Relaxed surfaces of ScCdHf2N2 (P63/mmc)

Miller indices refer to the conventional cell with roughly a = 3.2 Å, c = 19.5 Å. A slab's termination, or an adsorbate's site, needn't be the most stable one. Unless it was free, the lattice is the bulk crystal's, which may come from another functional.

A (0001) slab (2 Cd, 4 Hf, 4 N and 2 Sc atoms), relaxed in LDA with the first 5 atoms held:
12
Lattice="3.1963 0 0 -1.5981 2.768 0 0 0 31.9509" pbc="T T F"
Hf 1.598 0.923 12.364
Cd 0 0 14.772
Hf 1.598 0.923 17.179
N 0 1.845 18.286
Sc 0 0 19.611
Hf 0 1.845 7.492
N 1.598 0.923 8.618
Sc 0 0 9.924
N 0 1.845 11.263
N 1.598 0.923 20.935
Hf 0 1.845 22.056
Cd 0 0 24.421

A (10-10) slab (8 Cd, 16 Hf, 16 N and 8 Sc atoms), relaxed in LDA:
48
Lattice="3.1963 0 0 0 19.3584 0 0 0 28.8402" pbc="T T F"
Cd 0 4.84 7.773
Hf 1.598 2.389 8.614
Hf 1.598 7.29 8.614
N 0 1.257 9.342
N 0 8.422 9.342
Sc 1.598 0.035 10.4
Cd 1.598 4.84 10.414
Sc 1.598 9.644 10.4
N 0 11.011 11.223
N 0 18.026 11.223
Hf 0 2.469 11.255
Hf 0 7.21 11.255
N 1.598 1.288 12.15
N 1.598 8.391 12.15
Hf 1.598 12.068 12.108
Hf 1.598 16.969 12.108
Cd 0 14.519 12.963
Sc 0 0.042 13.069
Cd 0 4.84 13.116
Sc 0 9.637 13.069
N 1.598 11.011 13.92
N 1.598 18.027 13.92
Hf 1.598 2.456 13.961
Hf 1.598 7.223 13.961
N 0 1.331 14.92
N 0 8.348 14.92
Hf 0 12.135 14.879
Hf 0 16.902 14.879
Cd 1.598 14.519 15.724
Sc 1.598 9.721 15.771
Sc 1.598 19.317 15.771
Cd 1.598 4.84 15.877
Hf 0 2.389 16.733
Hf 0 7.29 16.733
N 0 10.968 16.69
N 0 18.07 16.69
N 1.598 1.332 17.618
N 1.598 8.347 17.618
Hf 1.598 12.148 17.585
Hf 1.598 16.89 17.585
Sc 0 9.714 18.44
Cd 0 14.519 18.427
Sc 0 19.324 18.44
N 1.598 10.937 19.498
N 1.598 18.101 19.498
Hf 0 12.068 20.226
Hf 0 16.97 20.226
Cd 1.598 14.519 21.068

A (10-11) slab (8 Cd, 16 Hf, 16 N and 8 Sc atoms), relaxed in LDA with the first 22 atoms held:
48
Lattice="3.1963 0 0 1.5981 19.5553 0 0 0 28.8168" pbc="T T F"
N 3.196 10.371 12.026
Sc 1.598 18.772 12.295
N 1.598 7.617 12.564
Cd 3.196 4.007 12.98
N 3.196 17.329 13.021
Hf 1.598 11.336 13.096
Hf 1.598 1.493 13.553
Sc 3.196 8.798 13.665
Hf 1.598 16.103 13.778
Hf 1.598 6.26 14.235
N 3.196 0.267 14.31
Cd 3.196 13.589 14.35
N 1.598 9.979 14.766
Sc 3.196 18.38 15.035
N 3.196 7.225 15.305
Cd 1.598 3.615 15.721
Hf 3.196 10.945 15.836
N 1.598 16.937 15.761
Hf 3.196 1.102 16.293
Sc 1.598 8.406 16.406
Hf 3.196 15.711 16.518
Hf 3.196 5.868 16.975
Cd 3.196 4.746 7.773
Hf 1.598 2.188 8.227
N 3.196 0.964 8.794
Hf 1.598 7.079 8.916
Sc 3.196 19.154 9.667
N 3.196 8.078 9.804
Cd 1.598 4.369 10.345
N 1.598 17.686 10.298
Hf 3.196 1.891 10.853
Sc 1.598 9.169 11.041
Hf 3.196 16.529 11.043
Hf 3.196 6.607 11.515
N 1.598 0.604 11.58
Cd 1.599 14.048 11.718
Cd 1.598 13.206 17.009
N 3.196 19.483 17.029
N 3.196 9.541 17.47
Sc 1.598 17.998 17.667
N 1.598 6.79 18.005
Hf 1.598 10.606 18.526
N 3.196 16.639 18.573
Sc 3.196 8.038 19.019
Hf 1.598 15.4 19.119
Cd 3.196 12.933 19.814
N 1.598 9.091 20.251
Hf 3.196 10.173 21.01

A (10-12) slab (8 Cd, 16 Hf, 16 N and 8 Sc atoms), relaxed in LDA:
48
Lattice="3.1963 0 0 0 20.1344 0 0 0 27.87" pbc="T T F"
Hf 1.598 6.443 7.788
Cd 1.598 3.664 8.653
N 0 7.403 8.677
Hf 0 1.208 9.02
N 1.598 20.044 9.393
Sc 1.598 8.311 10.015
Sc 0 18.594 10.078
Hf 0 5.746 10.261
N 1.598 17.05 10.503
N 0 9.41 11.138
Hf 0 15.801 11.063
Cd 1.598 13.237 11.339
N 1.598 6.676 11.425
Cd 0 3.052 11.471
Hf 1.598 0.56 11.566
N 0 19.315 12.101
Hf 1.598 10.293 12.181
Sc 0 7.686 12.61
Sc 1.598 17.87 12.648
Hf 1.598 5.127 12.923
N 0 16.329 13.101
Hf 1.598 14.986 13.729
N 1.598 8.832 13.767
Cd 0 12.421 13.791
Cd 1.598 2.386 14.079
N 0 5.974 14.103
Hf 0 19.955 14.141
N 1.598 18.613 14.768
Hf 0 9.68 14.947
Sc 0 17.071 15.222
Sc 1.598 7.121 15.26
Hf 0 4.514 15.689
N 1.598 15.626 15.769
Hf 0 14.247 16.304
N 0 8.131 16.445
Cd 1.598 11.755 16.399
Cd 0 1.57 16.531
N 1.598 5.396 16.732
Hf 1.598 19.141 16.807
N 0 17.892 17.367
Hf 1.598 9.061 17.609
Sc 1.598 16.347 17.792
Sc 0 6.496 17.855
N 0 14.898 18.477
Hf 1.598 13.599 18.85
N 1.598 7.404 19.193
Cd 0 11.143 19.217
Hf 0 8.363 20.082
